Relaxed structures: Fm-3m NaF(100) on Fm-3m Rb2PtCl6(100)

5 cells of NaF(100) on 1 of Rb2PtCl6(100), with [031] along [011]; the film is strained by −3.2% and −3.2% in the plane and +1.3% along its normal. The learned potential PET-MAD placed the film on the substrate, for up to three pairs of terminations. DFT then relaxed up to 6 Å on each side of the interface, with the rest of the substrate held and the rest of the film rigid, and the same atoms of each slab alone.

The interface (24 Cl, 40 F, 40 Na, 4 Pt and 8 Rb atoms), relaxed in r2SCAN+rVV10:
116
Lattice="6.9548 0 0 0 6.9548 0 0 0 51.84" pbc="T T F"
Cl 3.47 3.472 6.768
Rb 3.469 6.95 7.086
Cl 5.141 1.831 9.144
Pt 3.479 3.473 9.124
Cl 1.814 5.113 9.149
Cl 5.136 5.121 9.145
Cl 1.82 1.824 9.155
Cl 3.482 3.474 11.454
Rb 0.003 3.474 11.607
Rb 3.479 6.95 11.665
Cl 0 6.952 11.78
Pt 0 0 14.116
Cl 1.65 1.65 14.116
Cl 5.305 1.65 14.116
Cl 1.65 5.305 14.116
Cl 5.305 5.305 14.116
Cl 0 0 16.449
Rb 3.477 0 16.575
Rb 0 3.477 16.575
Cl 3.477 3.477 16.701
Cl 1.828 1.828 19.034
Cl 5.127 1.828 19.034
Pt 3.477 3.477 19.034
Cl 1.828 5.127 19.034
Cl 5.127 5.127 19.034
Cl 3.479 3.478 21.366
Rb 3.482 0.001 21.532
Rb 0.002 3.479 21.49
Cl 0 0.001 21.656
Pt 0.008 0.003 23.989
Cl 5.292 1.633 23.983
Cl 1.656 1.657 23.958
Cl 1.681 5.33 23.973
Cl 5.315 5.304 23.974
Rb 0.022 3.485 26.068
Cl 0.021 0.008 26.325
Na 4.94 0.738 28.72
F 5.666 2.865 28.678
F 1.399 4.194 28.685
Na 2.123 6.32 28.708
F 2.855 1.45 28.845
Na 3.532 3.531 28.801
F 4.208 5.611 28.848
Na 0.772 2.088 28.967
Na 6.294 4.978 28.953
F 0.057 0.056 29.088
F 3.533 3.53 31.122
F 4.927 0.757 31.171
Na 2.844 1.428 31.156
F 0.756 2.164 31.208
Na 5.611 2.823 31.163
Na 1.456 4.242 31.16
F 6.31 4.899 31.202
Na 4.222 5.633 31.154
F 2.14 6.306 31.172
Na 0.057 0.053 31.27
F 0.058 0.054 33.526
Na 4.921 0.748 33.499
F 2.839 1.447 33.488
Na 0.755 2.148 33.508
F 5.618 2.831 33.492
Na 3.535 3.531 33.479
F 1.453 4.232 33.492
Na 6.317 4.914 33.507
F 4.233 5.616 33.488
Na 2.15 6.314 33.499
Na 0.058 0.054 35.816
F 4.927 0.749 35.816
Na 2.84 1.445 35.816
F 0.754 2.14 35.816
Na 5.622 2.836 35.816
F 3.536 3.531 35.816
Na 1.449 4.226 35.816
F 6.318 4.922 35.816
Na 4.231 5.618 35.816
F 2.145 6.313 35.816
F 0.058 0.054 38.118
Na 4.927 0.749 38.118
F 2.84 1.445 38.118
Na 0.754 2.14 38.118
F 5.622 2.836 38.118
Na 3.536 3.531 38.118
F 1.449 4.226 38.118
Na 6.318 4.922 38.118
F 4.231 5.618 38.118
Na 2.145 6.313 38.118
Na 0.058 0.054 40.42
F 4.927 0.749 40.42
Na 2.84 1.445 40.42
F 0.754 2.14 40.42
Na 5.622 2.836 40.42
F 3.536 3.531 40.42
Na 1.449 4.226 40.42
F 6.318 4.922 40.42
Na 4.231 5.618 40.42
F 2.145 6.313 40.42
F 0.066 0.058 42.731
Na 4.933 0.753 42.739
F 2.848 1.449 42.731
Na 0.76 2.144 42.739
F 5.63 2.84 42.731
Na 3.542 3.535 42.739
F 1.457 4.231 42.731
Na 6.324 4.926 42.739
F 4.239 5.622 42.731
Na 2.151 6.317 42.739
Na 0.059 0.052 45.035
Na 2.841 1.443 45.035
Na 5.623 2.834 45.035
Na 1.45 4.225 45.035
Na 4.232 5.616 45.035
F 4.928 0.749 45.079
F 0.755 2.14 45.079
F 3.537 3.531 45.079
F 6.319 4.922 45.079
F 2.146 6.313 45.079

The strained slab of Fm-3m NaF(100) alone (40 F and 40 Na atoms), relaxed in r2SCAN+rVV10:
80
Lattice="6.9548 0 0 0 6.9548 0 0 0 30.24" pbc="T T F"
F 0.062 0.052 7.018
Na 4.931 0.747 7.035
F 2.845 1.444 7.02
Na 0.757 2.139 7.04
F 5.626 2.835 7.021
Na 3.54 3.53 7.034
F 1.453 4.225 7.02
Na 6.323 4.92 7.038
F 4.235 5.616 7.02
Na 2.148 6.312 7.034
Na 0.061 0.053 9.346
F 4.93 0.748 9.347
Na 2.844 1.444 9.341
F 0.757 2.139 9.349
Na 5.625 2.835 9.344
F 3.539 3.53 9.348
Na 1.452 4.226 9.343
F 6.321 4.921 9.348
Na 4.234 5.616 9.341
F 2.148 6.312 9.346
F 0.061 0.053 11.664
Na 4.929 0.748 11.663
F 2.844 1.444 11.663
Na 0.757 2.14 11.666
F 5.625 2.835 11.663
Na 3.539 3.531 11.663
F 1.452 4.226 11.664
Na 6.32 4.921 11.665
F 4.234 5.617 11.663
Na 2.148 6.313 11.662
Na 0.061 0.054 13.979
F 4.93 0.749 13.979
Na 2.843 1.444 13.979
F 0.757 2.14 13.979
Na 5.625 2.835 13.979
F 3.539 3.531 13.979
Na 1.452 4.226 13.979
F 6.321 4.922 13.979
Na 4.234 5.617 13.979
F 2.148 6.313 13.979
F 0.061 0.054 16.281
Na 4.93 0.749 16.281
F 2.843 1.444 16.281
Na 0.757 2.14 16.281
F 5.625 2.835 16.281
Na 3.539 3.531 16.281
F 1.452 4.226 16.281
Na 6.321 4.922 16.281
F 4.234 5.617 16.281
Na 2.148 6.313 16.281
Na 0.061 0.054 18.583
F 4.93 0.749 18.583
Na 2.843 1.444 18.583
F 0.757 2.14 18.583
Na 5.625 2.835 18.583
F 3.539 3.531 18.583
Na 1.452 4.226 18.583
F 6.321 4.922 18.583
Na 4.234 5.617 18.583
F 2.148 6.313 18.583
F 0.069 0.058 20.894
Na 4.936 0.753 20.902
F 2.851 1.449 20.894
Na 0.763 2.144 20.902
F 5.633 2.84 20.894
Na 3.545 3.535 20.902
F 1.46 4.231 20.894
Na 6.327 4.926 20.902
F 4.242 5.622 20.894
Na 2.154 6.317 20.902
Na 0.062 0.052 23.198
F 4.931 0.749 23.242
Na 2.844 1.443 23.198
F 0.758 2.14 23.242
Na 5.626 2.834 23.198
F 3.54 3.531 23.242
Na 1.453 4.225 23.198
F 6.322 4.922 23.242
Na 4.235 5.616 23.198
F 2.149 6.313 23.242
